Relaxed structures from a DFT study of the reaction SiH3* + H* → SiH2* + H2(g) (elimination from an adsorbed fragment; the group's H leaves with the other site's H) at two neighbouring atoms of a step's edge (Si-SiH3 and Si-H) on otherwise H-covered Si(001)-2×1 with unrebonded SB steps

They can include metastable forms and reference structures, such as a clean host or a free molecule. Learned potentials proposed many of the starting structures, and made any amorphous part.

A slab (H102Si205), relaxed in r2SCAN+rVV10 with the first 128 atoms held:
307
Lattice="15.3748 0 0 0 30.7495 0 0 0 25" pbc="T T F"
H 1.922 0.789 6
H 5.766 0.789 6
H 9.609 0.789 6
H 13.453 0.789 6
H 1.922 3.055 6
H 5.766 3.055 6
H 9.609 3.055 6
H 13.453 3.055 6
H 1.922 4.633 6
H 5.766 4.633 6
H 9.609 4.633 6
H 13.453 4.633 6
H 1.922 6.899 6
H 5.766 6.899 6
H 9.609 6.899 6
H 13.453 6.899 6
H 1.922 8.476 6
H 5.766 8.476 6
H 9.609 8.476 6
H 13.453 8.476 6
H 1.922 10.742 6
H 5.766 10.742 6
H 9.609 10.742 6
H 13.453 10.742 6
H 1.922 12.32 6
H 5.766 12.32 6
H 9.609 12.32 6
H 13.453 12.32 6
H 1.922 14.586 6
H 5.766 14.586 6
H 9.609 14.586 6
H 13.453 14.586 6
H 1.922 16.164 6
H 5.766 16.164 6
H 9.609 16.164 6
H 13.453 16.164 6
H 1.922 18.43 6
H 5.766 18.43 6
H 9.609 18.43 6
H 13.453 18.43 6
H 1.922 20.007 6
H 5.766 20.007 6
H 9.609 20.007 6
H 13.453 20.007 6
H 1.922 22.273 6
H 5.766 22.273 6
H 9.609 22.273 6
H 13.453 22.273 6
H 1.922 23.851 6
H 5.766 23.851 6
H 9.609 23.851 6
H 13.453 23.851 6
H 1.922 26.117 6
H 5.766 26.117 6
H 9.609 26.117 6
H 13.453 26.117 6
H 1.922 27.695 6
H 5.766 27.695 6
H 9.609 27.695 6
H 13.453 27.695 6
H 1.922 29.961 6
H 5.766 29.961 6
H 9.609 29.961 6
H 13.453 29.961 6
Si 1.922 1.922 6.968
Si 5.766 1.922 6.968
Si 9.609 1.922 6.968
Si 13.453 1.922 6.968
Si 1.922 5.766 6.968
Si 5.766 5.766 6.968
Si 9.609 5.766 6.968
Si 13.453 5.766 6.968
Si 1.922 9.609 6.968
Si 5.766 9.609 6.968
Si 9.609 9.609 6.968
Si 13.453 9.609 6.968
Si 1.922 13.453 6.968
Si 5.766 13.453 6.968
Si 9.609 13.453 6.968
Si 13.453 13.453 6.968
Si 1.922 17.297 6.968
Si 5.766 17.297 6.968
Si 9.609 17.297 6.968
Si 13.453 17.297 6.968
Si 1.922 21.14 6.968
Si 5.766 21.14 6.968
Si 9.609 21.14 6.968
Si 13.453 21.14 6.968
Si 1.922 24.984 6.968
Si 5.766 24.984 6.968
Si 9.609 24.984 6.968
Si 13.453 24.984 6.968
Si 1.922 28.828 6.968
Si 5.766 28.828 6.968
Si 9.609 28.828 6.968
Si 13.453 28.828 6.968
Si 0 1.922 8.327
Si 3.844 1.922 8.327
Si 7.687 1.922 8.327
Si 11.531 1.922 8.327
Si 0 5.766 8.327
Si 3.844 5.766 8.327
Si 7.687 5.766 8.327
Si 11.531 5.766 8.327
Si 0 9.609 8.327
Si 3.844 9.609 8.327
Si 7.687 9.609 8.327
Si 11.531 9.609 8.327
Si 0 13.453 8.327
Si 3.844 13.453 8.327
Si 7.687 13.453 8.327
Si 11.531 13.453 8.327
Si 0 17.297 8.327
Si 3.844 17.297 8.327
Si 7.687 17.297 8.327
Si 11.531 17.297 8.327
Si 0 21.14 8.327
Si 3.844 21.14 8.327
Si 7.687 21.14 8.327
Si 11.531 21.14 8.327
Si 0 24.984 8.327
Si 3.844 24.984 8.327
Si 7.687 24.984 8.327
Si 11.531 24.984 8.327
Si 0 28.828 8.327
Si 3.844 28.828 8.327
Si 7.687 28.828 8.327
Si 11.531 28.828 8.327
Si 0 0.002 9.624
Si 3.843 0.001 9.624
Si 7.688 0.001 9.624
Si 11.531 0.001 9.624
Si 0.001 7.686 9.625
Si 3.843 7.686 9.623
Si 7.688 7.685 9.624
Si 11.534 7.685 9.622
Si 0.001 3.843 9.745
Si 3.839 3.841 9.74
Si 7.688 3.842 9.742
Si 11.535 3.841 9.74
Si 3.865 11.513 9.721
Si 7.671 11.513 9.72
Si 11.542 11.514 9.721
Si 15.357 11.513 9.717
Si 3.863 15.372 9.687
Si 7.668 15.37 9.691
Si 11.543 15.369 9.693
Si 15.352 15.372 9.687
Si 3.876 19.22 9.68
Si 7.653 19.22 9.68
Si 11.569 19.221 9.678
Si 15.342 19.219 9.681
Si 3.864 23.066 9.686
Si 7.667 23.066 9.686
Si 11.553 23.066 9.685
Si 15.356 23.066 9.686
Si 3.861 26.924 9.714
Si 7.67 26.924 9.714
Si 11.549 26.924 9.713
Si 15.358 26.924 9.714
Si 1.922 0.02 10.932
Si 5.765 0.004 10.932
Si 9.61 0.018 10.931
Si 13.453 0.006 10.932
Si 1.923 7.666 10.933
Si 5.763 7.677 10.93
Si 9.613 7.658 10.926
Si 13.454 7.681 10.933
Si 9.613 19.226 10.944
Si 1.92 15.328 10.994
Si 9.602 15.314 11.014
Si 1.922 19.22 10.953
Si 1.923 23.11 10.994
Si 9.611 23.113 10.991
Si 9.61 26.996 11.049
Si 5.76 3.832 11.14
Si 9.616 3.831 11.142
Si 1.923 11.443 11.055
Si 9.603 11.439 11.069
Si 13.45 11.519 11.145
Si 5.765 15.387 11.102
Si 13.449 15.388 11.101
Si 5.763 19.226 11.12
Si 13.455 19.223 11.123
Si 5.765 23.055 11.098
Si 13.454 23.054 11.098
Si 5.765 26.92 11.139
Si 13.454 26.92 11.139
Si 1.922 26.994 11.052
Si 1.921 3.842 11.152
Si 13.454 3.842 11.15
Si 5.771 11.517 11.155
Si 1.919 13.384 12.335
Si 1.923 17.288 12.268
Si 9.615 17.298 12.256
Si 1.923 21.152 12.268
Si 9.611 21.156 12.264
Si 1.923 25.055 12.334
Si 9.611 25.058 12.331
Si 1.922 1.83 12.416
Si 5.765 1.822 12.409
Si 9.611 1.827 12.414
Si 13.454 1.825 12.411
Si 5.755 5.844 12.393
Si 9.622 5.837 12.398
Si 1.922 5.854 12.415
Si 13.455 5.86 12.41
Si 1.925 9.486 12.402
Si 5.769 9.49 12.417
Si 9.61 9.47 12.403
Si 13.452 9.501 12.411
Si 9.595 13.366 12.378
Si 1.922 28.949 12.399
Si 5.766 28.934 12.408
Si 9.609 28.948 12.4
Si 13.453 28.935 12.407
Si 5.766 13.489 12.509
Si 13.447 13.485 12.5
Si 5.762 17.305 12.515
Si 13.455 17.301 12.519
Si 5.766 21.149 12.52
Si 13.455 21.147 12.52
Si 5.766 24.959 12.495
Si 13.455 24.959 12.494
Si 0 1.21 13.629
Si 3.844 1.209 13.628
Si 7.687 1.211 13.626
Si 11.533 1.209 13.628
Si 7.688 6.418 13.595
Si 0 6.475 13.628
Si 3.846 6.468 13.627
Si 11.532 6.467 13.626
Si 7.692 8.812 13.601
Si 0.001 8.887 13.625
Si 3.845 8.88 13.629
Si 11.531 8.879 13.628
Si 0.001 29.548 13.624
Si 3.843 29.547 13.624
Si 7.688 29.548 13.623
Si 11.531 29.547 13.624
Si 7.801 17.361 13.736
Si 0.068 13.484 13.77
Si 3.767 13.483 13.772
Si 7.741 13.526 13.818
Si 11.462 13.49 13.789
Si 0.111 17.302 13.76
Si 3.734 17.302 13.761
Si 11.423 17.316 13.754
Si 0.112 21.142 13.761
Si 3.734 21.143 13.761
Si 7.8 21.169 13.757
Si 11.422 21.151 13.758
Si 0.072 24.96 13.768
Si 3.774 24.96 13.768
Si 7.76 24.976 13.765
Si 11.462 24.966 13.765
H 0.085 12.268 14.643
H 3.748 12.267 14.645
H 0.089 26.177 14.639
H 3.756 26.177 14.639
H 7.777 26.203 14.623
H 11.445 26.186 14.632
H 11.466 12.286 14.678
H 3.848 1.738 15.025
H 7.685 1.74 15.023
H 11.534 1.738 15.024
H 15.372 1.739 15.025
H 3.852 5.935 15.021
H 7.685 5.902 14.996
H 11.531 5.933 15.021
H 15.372 5.946 15.024
H 7.712 9.237 15.024
H 0.009 9.415 15.021
H 3.837 9.407 15.025
H 11.52 9.407 15.024
Si 0.715 15.392 14.996
Si 3.126 15.392 14.998
Si 10.812 15.414 14.992
Si 8.403 15.472 14.965
Si 0.719 19.222 14.979
Si 3.126 19.222 14.979
Si 10.815 19.234 14.976
Si 8.408 19.258 14.975
Si 0.717 23.052 14.996
Si 3.128 23.052 14.996
Si 8.406 23.074 14.995
Si 10.816 23.061 14.994
H 0.008 29.018 15.019
H 3.835 29.017 15.019
H 7.695 29.021 15.019
H 11.524 29.018 15.019
H 6.439 11.172 15.574
Si 7.635 12.05 15.645
H 8.867 11.232 15.782
H 0.178 15.411 16.389
H 3.662 15.41 16.391
H 11.337 15.44 16.39
H 7.864 15.491 16.357
H 0.181 19.221 16.372
H 3.663 19.221 16.372
H 7.865 19.237 16.365
H 11.353 19.23 16.369
H 0.181 23.033 16.388
H 3.664 23.033 16.389
H 7.868 23.045 16.387
H 11.354 23.041 16.387
H 7.505 12.892 16.864

A slab (H100Si205), relaxed in r2SCAN+rVV10 with the first 128 atoms held:
305
Lattice="15.3748 0 0 0 30.7495 0 0 0 25" pbc="T T F"
H 1.922 0.789 6
H 5.766 0.789 6
H 9.609 0.789 6
H 13.453 0.789 6
H 1.922 3.055 6
H 5.766 3.055 6
H 9.609 3.055 6
H 13.453 3.055 6
H 1.922 4.633 6
H 5.766 4.633 6
H 9.609 4.633 6
H 13.453 4.633 6
H 1.922 6.899 6
H 5.766 6.899 6
H 9.609 6.899 6
H 13.453 6.899 6
H 1.922 8.476 6
H 5.766 8.476 6
H 9.609 8.476 6
H 13.453 8.476 6
H 1.922 10.742 6
H 5.766 10.742 6
H 9.609 10.742 6
H 13.453 10.742 6
H 1.922 12.32 6
H 5.766 12.32 6
H 9.609 12.32 6
H 13.453 12.32 6
H 1.922 14.586 6
H 5.766 14.586 6
H 9.609 14.586 6
H 13.453 14.586 6
H 1.922 16.164 6
H 5.766 16.164 6
H 9.609 16.164 6
H 13.453 16.164 6
H 1.922 18.43 6
H 5.766 18.43 6
H 9.609 18.43 6
H 13.453 18.43 6
H 1.922 20.007 6
H 5.766 20.007 6
H 9.609 20.007 6
H 13.453 20.007 6
H 1.922 22.273 6
H 5.766 22.273 6
H 9.609 22.273 6
H 13.453 22.273 6
H 1.922 23.851 6
H 5.766 23.851 6
H 9.609 23.851 6
H 13.453 23.851 6
H 1.922 26.117 6
H 5.766 26.117 6
H 9.609 26.117 6
H 13.453 26.117 6
H 1.922 27.695 6
H 5.766 27.695 6
H 9.609 27.695 6
H 13.453 27.695 6
H 1.922 29.961 6
H 5.766 29.961 6
H 9.609 29.961 6
H 13.453 29.961 6
Si 1.922 1.922 6.968
Si 5.766 1.922 6.968
Si 9.609 1.922 6.968
Si 13.453 1.922 6.968
Si 1.922 5.766 6.968
Si 5.766 5.766 6.968
Si 9.609 5.766 6.968
Si 13.453 5.766 6.968
Si 1.922 9.609 6.968
Si 5.766 9.609 6.968
Si 9.609 9.609 6.968
Si 13.453 9.609 6.968
Si 1.922 13.453 6.968
Si 5.766 13.453 6.968
Si 9.609 13.453 6.968
Si 13.453 13.453 6.968
Si 1.922 17.297 6.968
Si 5.766 17.297 6.968
Si 9.609 17.297 6.968
Si 13.453 17.297 6.968
Si 1.922 21.14 6.968
Si 5.766 21.14 6.968
Si 9.609 21.14 6.968
Si 13.453 21.14 6.968
Si 1.922 24.984 6.968
Si 5.766 24.984 6.968
Si 9.609 24.984 6.968
Si 13.453 24.984 6.968
Si 1.922 28.828 6.968
Si 5.766 28.828 6.968
Si 9.609 28.828 6.968
Si 13.453 28.828 6.968
Si 0 1.922 8.327
Si 3.844 1.922 8.327
Si 7.687 1.922 8.327
Si 11.531 1.922 8.327
Si 0 5.766 8.327
Si 3.844 5.766 8.327
Si 7.687 5.766 8.327
Si 11.531 5.766 8.327
Si 0 9.609 8.327
Si 3.844 9.609 8.327
Si 7.687 9.609 8.327
Si 11.531 9.609 8.327
Si 0 13.453 8.327
Si 3.844 13.453 8.327
Si 7.687 13.453 8.327
Si 11.531 13.453 8.327
Si 0 17.297 8.327
Si 3.844 17.297 8.327
Si 7.687 17.297 8.327
Si 11.531 17.297 8.327
Si 0 21.14 8.327
Si 3.844 21.14 8.327
Si 7.687 21.14 8.327
Si 11.531 21.14 8.327
Si 0 24.984 8.327
Si 3.844 24.984 8.327
Si 7.687 24.984 8.327
Si 11.531 24.984 8.327
Si 0 28.828 8.327
Si 3.844 28.828 8.327
Si 7.687 28.828 8.327
Si 11.531 28.828 8.327
Si 0 0.002 9.624
Si 3.844 0.002 9.624
Si 7.688 0.001 9.624
Si 11.531 0.002 9.624
Si 0 7.686 9.624
Si 3.841 7.684 9.623
Si 7.687 7.686 9.626
Si 11.533 7.685 9.624
Si 0 3.844 9.746
Si 3.84 3.842 9.742
Si 7.688 3.843 9.745
Si 11.533 3.842 9.742
Si 3.861 11.514 9.717
Si 7.671 11.514 9.715
Si 11.547 11.515 9.717
Si 15.358 11.514 9.716
Si 3.864 15.372 9.687
Si 7.665 15.371 9.687
Si 11.547 15.368 9.693
Si 15.356 15.372 9.686
Si 3.877 19.219 9.681
Si 7.654 19.219 9.682
Si 11.567 19.219 9.681
Si 15.341 19.219 9.682
Si 3.864 23.066 9.686
Si 7.667 23.066 9.686
Si 11.552 23.066 9.686
Si 15.356 23.066 9.686
Si 3.861 26.924 9.714
Si 7.67 26.924 9.714
Si 11.549 26.924 9.714
Si 15.358 26.924 9.714
Si 1.922 0.021 10.932
Si 5.765 0.004 10.932
Si 9.609 0.019 10.932
Si 13.453 0.007 10.932
Si 1.921 7.666 10.932
Si 5.765 7.675 10.933
Si 9.609 7.66 10.934
Si 13.453 7.68 10.932
Si 1.922 15.328 10.995
Si 9.602 15.32 11.004
Si 1.922 19.219 10.954
Si 9.612 19.221 10.95
Si 1.922 23.11 10.994
Si 9.61 23.112 10.992
Si 5.76 3.836 11.144
Si 9.615 3.836 11.148
Si 1.922 11.443 11.054
Si 9.607 11.442 11.057
Si 5.769 11.52 11.143
Si 13.452 11.515 11.142
Si 5.765 15.388 11.102
Si 13.453 15.387 11.101
Si 5.764 19.223 11.122
Si 13.454 19.219 11.125
Si 5.765 23.054 11.099
Si 13.454 23.053 11.099
Si 5.765 26.92 11.139
Si 13.454 26.92 11.139
Si 1.922 26.994 11.052
Si 9.61 26.995 11.05
Si 1.922 3.843 11.153
Si 13.453 3.844 11.152
Si 1.923 13.383 12.335
Si 1.922 17.287 12.269
Si 9.611 17.29 12.266
Si 1.923 21.151 12.268
Si 9.611 21.154 12.266
Si 1.923 25.055 12.334
Si 9.61 25.057 12.331
Si 1.922 1.831 12.416
Si 5.765 1.823 12.41
Si 9.61 1.828 12.415
Si 13.453 1.825 12.412
Si 5.756 5.848 12.403
Si 9.619 5.843 12.41
Si 1.921 5.856 12.416
Si 13.453 5.862 12.412
Si 1.922 9.486 12.4
Si 5.763 9.501 12.403
Si 9.611 9.485 12.396
Si 13.453 9.5 12.408
Si 9.606 13.368 12.362
Si 1.922 28.949 12.399
Si 5.766 28.934 12.408
Si 9.609 28.948 12.4
Si 13.453 28.935 12.407
Si 5.765 13.484 12.503
Si 13.458 13.475 12.502
Si 5.763 17.302 12.519
Si 13.455 17.295 12.524
Si 5.766 21.147 12.521
Si 13.455 21.145 12.521
Si 5.766 24.958 12.495
Si 13.455 24.958 12.494
Si -0.001 1.21 13.629
Si 3.844 1.209 13.629
Si 7.687 1.21 13.627
Si 11.532 1.209 13.629
Si 7.686 6.436 13.612
Si -0.001 6.477 13.629
Si 3.844 6.474 13.628
Si 11.533 6.478 13.631
Si 7.686 8.826 13.557
Si 0.001 8.888 13.625
Si 3.844 8.886 13.625
Si 11.531 8.892 13.626
Si 0.001 29.548 13.624
Si 3.843 29.547 13.624
Si 7.688 29.548 13.624
Si 11.531 29.547 13.624
Si 11.464 13.542 13.746
Si 0.076 13.481 13.775
Si 3.772 13.481 13.773
Si 7.75 13.51 13.792
Si 0.112 17.299 13.763
Si 3.733 17.3 13.762
Si 7.797 17.343 13.752
Si 11.422 17.313 13.76
Si 0.112 21.141 13.761
Si 3.734 21.141 13.761
Si 7.8 21.161 13.759
Si 11.422 21.152 13.759
Si 0.072 24.958 13.768
Si 3.773 24.958 13.768
Si 7.76 24.971 13.766
Si 11.462 24.965 13.765
H 0.095 12.264 14.646
H 3.755 12.263 14.644
H 0.088 26.176 14.639
H 3.756 26.176 14.639
H 7.777 26.195 14.628
H 11.445 26.186 14.632
H 3.848 1.737 15.025
H 7.684 1.739 15.024
H 11.534 1.737 15.025
H 15.372 1.738 15.026
H 3.847 5.946 15.025
H 7.683 5.919 15.011
H 11.535 5.949 15.027
H 15.372 5.948 15.025
H 0.007 9.418 15.02
H 3.84 9.416 15.02
H 11.521 9.428 15.019
Si 0.718 15.39 15
Si 3.13 15.39 15
Si 8.4 15.441 14.973
Si 10.806 15.407 15.005
Si 0.719 19.221 14.98
Si 3.126 19.221 14.98
Si 8.408 19.249 14.98
Si 10.814 19.235 14.98
Si 0.717 23.051 14.996
Si 3.128 23.051 14.996
Si 8.405 23.068 14.996
Si 10.816 23.061 14.995
H 0.008 29.018 15.019
H 3.835 29.017 15.019
H 7.695 29.02 15.019
H 11.524 29.017 15.019
H 7.575 10.577 15.224
Si 7.752 12.021 15.591
H 9.046 12.164 16.312
H 0.182 15.409 16.392
H 3.667 15.409 16.392
H 7.86 15.431 16.366
H 11.339 15.435 16.398
H 0.182 19.221 16.373
H 3.663 19.22 16.373
H 7.867 19.237 16.371
H 11.353 19.232 16.372
H 0.18 23.032 16.389
H 3.664 23.032 16.389
H 7.868 23.042 16.388
H 11.354 23.039 16.387
H 6.649 12.418 16.509
